Relaxed point defects in CdTe (F-43m)

Each is one defect in a periodic cell, named by the atoms that it adds and removes. Nearby atoms may have rearranged, and its site needn't be the most stable one. Unless it was free, the lattice is the bulk crystal's, which may come from another functional.

One interstitial Cl atom (Cd27ClTe27, charge +1), relaxed in HSE06:
55
Lattice="9.8365 0 -9.8365 0 9.8365 -9.8365 9.8365 9.8365 0" pbc="T T T"
Te 18.329 17.871 -18.332
Te 14.778 14.735 -18.004
Te 11.583 11.601 -17.938
Cd 16.659 19.615 -16.655
Cd 13.108 16.393 -16.385
Te 14.997 18.013 -15.001
Te 11.494 8.133 -14.78
Te 8.259 11.404 -14.846
Te 18.008 14.736 -14.775
Te 14.727 11.483 -14.725
Te 11.46 14.821 -14.676
Cd 6.563 12.996 -13.204
Cd 6.554 6.562 -13.107
Cd 9.864 9.797 -13.15
Cd 13.085 13.132 -13.079
Cl 12.587 17.785 -12.587
Te 17.939 11.602 -11.585
Te 11.498 4.911 -11.496
Te 14.78 8.133 -11.495
Te 8.218 8.164 -11.501
Te 4.956 11.449 -11.455
Te 11.491 11.403 -11.491
Te 8.116 14.526 -11.451
Te 14.674 14.829 -11.461
Te 10.773 17.73 -10.779
Cd 6.501 3.378 -9.864
Cd 6.576 9.762 -9.853
Cd 13.152 9.796 -9.861
Cd 6.544 16.292 -9.89
Cd 9.809 0.564 -9.81
Cd 9.849 6.548 -9.847
Cd 9.824 12.963 -9.823
Cd 3.241 6.42 -9.582
Te 14.847 11.403 -8.262
Te 8.207 4.911 -8.21
Te 4.905 8.175 -8.177
Te 11.502 8.161 -8.219
Te 8.167 11.372 -8.165
Te 11.45 14.525 -8.118
Cd 6.565 6.532 -6.563
Cd 9.858 9.759 -6.574
Cd 13.207 12.993 -6.564
Cd 6.558 13.064 -6.551
Cd 9.861 3.375 -6.503
Cd 3.299 9.812 -6.517
Cd 9.893 16.292 -6.542
Te 11.457 11.447 -4.958
Te 4.944 4.846 -4.946
Te 8.179 8.173 -4.905
Cd 3.718 0.316 -3.715
Cd 0.039 3.341 -3.327
Cd 3.318 6.517 -3.315
Cd 6.524 9.809 -3.295
Cd 9.587 6.414 -3.243
Cd 3.33 3.342 -0.032

One interstitial Cl atom (Cd27ClTe27, atomic moments summing to 0.7 μB), relaxed in HSE06:
55
Lattice="9.8365 0 -9.8365 0 9.8365 -9.8365 9.8365 9.8365 0" pbc="T T T"
Te 18.101 17.979 -18.098
Te 11.531 11.537 -17.982
Te 14.771 14.713 -18.027
Cd 13.162 16.419 -16.382
Te 15.054 18.05 -15.058
Te 11.481 8.148 -14.781
Te 8.264 11.492 -14.782
Te 18.029 14.712 -14.77
Te 14.741 11.458 -14.738
Te 11.494 14.801 -14.729
Cd 16.387 16.422 -13.165
Cd 9.869 9.821 -13.143
Cd 6.529 13.033 -13.136
Cd 13.106 13.136 -13.102
Cd 9.727 16.302 -13.082
Cl 12.767 17.585 -12.764
Te 11.499 4.915 -11.495
Te 14.785 8.15 -11.481
Te 8.216 8.17 -11.513
Te 4.923 11.418 -11.462
Te 11.488 11.444 -11.487
Te 17.989 11.542 -11.532
Te 8.122 14.592 -11.461
Te 14.729 14.808 -11.498
Te 10.703 17.504 -10.705
Cd 6.533 3.367 -9.888
Cd 9.852 6.563 -9.852
Cd 13.147 9.82 -9.866
Cd 9.793 0.292 -9.79
Cd 6.57 9.765 -9.848
Cd 9.818 13.045 -9.819
Cd 6.578 16.333 -9.843
Cd 13.083 16.306 -9.727
Te 14.783 11.494 -8.266
Te 8.214 4.916 -8.216
Te 4.906 8.153 -8.192
Te 11.512 8.17 -8.218
Te 8.181 11.384 -8.183
Te 11.46 14.594 -8.129
Cd 6.759 0.13 -6.757
Cd 6.563 6.531 -6.562
Cd 9.849 9.764 -6.57
Cd 6.565 13.066 -6.56
Cd 9.85 16.332 -6.573
Cd 9.884 3.364 -6.532
Cd 3.293 9.812 -6.544
Cd 13.133 13.031 -6.533
Te 4.928 4.859 -4.933
Te 8.191 8.152 -4.907
Te 11.462 11.415 -4.925
Cd 3.668 0.179 -3.665
Cd 0.035 3.307 -3.301
Cd 3.315 6.549 -3.308
Cd 6.554 9.814 -3.286
Cd 3.303 3.303 -0.024
